Relaxed surfaces of Ba2MgCl6 (P-3)

Miller indices refer to the conventional cell with roughly a = 7.2 Å, c = 5.2 Å. A slab's termination, or an adsorbate's site, needn't be the most stable one. Unless it was free, the lattice is the bulk crystal's, which may come from another functional.

A (0001) slab (6 Ba, 18 Cl and 3 Mg atoms), relaxed in r2SCAN+rVV10:
27
Lattice="7.0502 0 0 -3.5251 6.1056 0 0 0 29.0136" pbc="T T F"
Cl 2.007 0.637 7.863
Cl 5.495 1.42 7.863
Cl 3.073 4.049 7.863
Ba 0 4.07 8.145
Mg 0 0 9.136
Ba 3.525 2.035 10.462
Cl 0.429 2.099 10.531
Cl -1.922 4.684 10.531
Cl 1.493 5.428 10.531
Cl 2.046 0.698 13.221
Cl 5.422 1.423 13.221
Cl 3.107 3.984 13.221
Ba 0 4.07 13.212
Mg 0 0 14.507
Ba 3.525 2.035 15.802
Cl 0.418 2.121 15.792
Cl -1.897 4.683 15.792
Cl 1.479 5.407 15.792
Cl 2.033 0.678 18.482
Cl 5.447 1.421 18.482
Cl 3.096 4.006 18.482
Ba 0 4.07 18.552
Mg 0 0 19.877
Ba 3.525 2.035 20.868
Cl 0.452 2.056 21.15
Cl -1.97 4.686 21.15
Cl 1.518 5.469 21.15

A (01-12) slab (10 Ba, 30 Cl and 5 Mg atoms), relaxed in r2SCAN+rVV10 with the first 17 atoms held:
45
Lattice="7.0502 0 0 0 13.303 0 0 0 28.9657" pbc="T T F"
Cl 3.938 10.153 12.395
Ba 0 10.094 12.473
Cl 5.421 2.888 12.745
Cl 2.043 2.23 13.029
Cl 1.482 7.562 13.515
Cl 5.155 6.905 13.799
Cl 6.637 12.943 14.149
Ba 3.525 13.002 14.07
Mg 0 2.094 14.483
Cl 0.413 4.548 14.817
Ba 3.525 4.489 14.895
Cl 1.896 10.586 15.167
Cl 5.568 9.929 15.451
Cl 5.007 1.957 15.937
Cl 1.63 1.3 16.221
Ba 0 7.397 16.493
Cl 3.112 7.338 16.571
Cl 5.093 0.601 8.046
Cl 1.8 0.14 8.147
Cl 6.575 10.926 9.353
Ba 3.506 11.152 9.391
Mg 6.893 0.096 9.536
Cl 0.268 2.712 9.898
Ba 3.313 2.153 10.093
Cl 1.999 8.498 10.236
Cl 5.563 7.73 10.561
Cl 5.007 13.207 11.279
Cl 3.128 5.211 11.438
Cl 1.603 12.637 11.407
Ba 0.005 5.336 11.757
Mg 3.548 7.7 11.938
Mg 3.502 9.791 17.028
Ba 7.045 12.155 17.208
Cl 3.922 12.28 17.528
Cl 5.447 4.854 17.559
Cl 2.043 4.284 17.687
Cl 1.487 9.761 18.405
Cl 5.051 8.993 18.729
Ba 3.737 2.035 18.873
Cl 6.782 1.476 19.067
Mg 0.157 4.092 19.429
Ba 3.544 6.339 19.574
Cl 0.475 6.565 19.613
Cl 5.25 4.048 20.819
Cl 1.957 3.586 20.92

A (10-11) slab (6 Ba, 18 Cl and 3 Mg atoms), relaxed in r2SCAN+rVV10 with the first 9 atoms held:
27
Lattice="7.0502 0 0 -3.5251 8.0706 0 0 0 27.3103" pbc="T T F"
Mg 0 0 11.934
Cl -1.896 6.16 11.893
Cl 5.421 1.91 11.976
Cl 2.043 1.369 12.444
Ba 3.525 4.122 13.591
Cl 0.413 4.218 13.572
Cl 3.112 7.304 14.29
Ba 0 7.4 14.271
Cl 5.007 2.083 15.418
Cl 1.569 5.086 7.587
Cl 4.899 2.668 7.796
Mg 3.695 4.644 8.253
Cl -1.554 6.119 8.421
Cl 0.377 0.855 9.579
Ba 3.466 0.654 9.683
Ba -0.041 3.968 10.141
Cl 3.069 3.759 10.416
Cl 1.524 6.674 11.323
Cl 1.652 1.565 15.822
Mg 0.009 3.429 15.963
Cl -1.641 5.348 16.065
Cl 1.938 4.913 16.432
Ba 3.423 7.551 17.523
Cl 0.391 7.919 17.856
Ba 3.617 2.906 18.091
Cl -0.278 2.638 18.332
Cl 3.83 5.472 19.573

A (01-11) slab (6 Ba, 18 Cl and 3 Mg atoms), relaxed in r2SCAN+rVV10 with the first 11 atoms held:
27
Lattice="7.0502 0 0 3.5251 8.0706 0 0 0 27.5781" pbc="T T F"
Cl 5.155 7.835 11.692
Cl 5.421 3.687 11.893
Cl 2.043 3.145 12.361
Cl 7.464 5.893 13.371
Ba 3.525 5.86 13.464
Mg 7.05 3.452 13.789
Ba 3.525 1.043 14.115
Cl 6.637 1.01 14.207
Cl 5.007 3.758 15.217
Cl 1.63 3.216 15.685
Cl 5.421 7.138 15.886
Cl 5.188 0.045 8.07
Cl 5.436 7.69 8.344
Cl 7.395 2.592 9.267
Mg 6.987 0.04 9.625
Ba 3.411 2.144 9.626
Cl 3.167 5.463 9.971
Ba 7.104 5.759 10.143
Cl 5.129 0.219 11.36
Cl 8.972 6.684 16.218
Ba 6.997 1.144 17.435
Cl 3.883 1.44 17.607
Ba 3.639 4.759 17.953
Mg 7.113 6.863 17.953
Cl 6.705 4.311 18.311
Cl 5.139 7.283 19.235
Cl 8.912 6.858 19.508
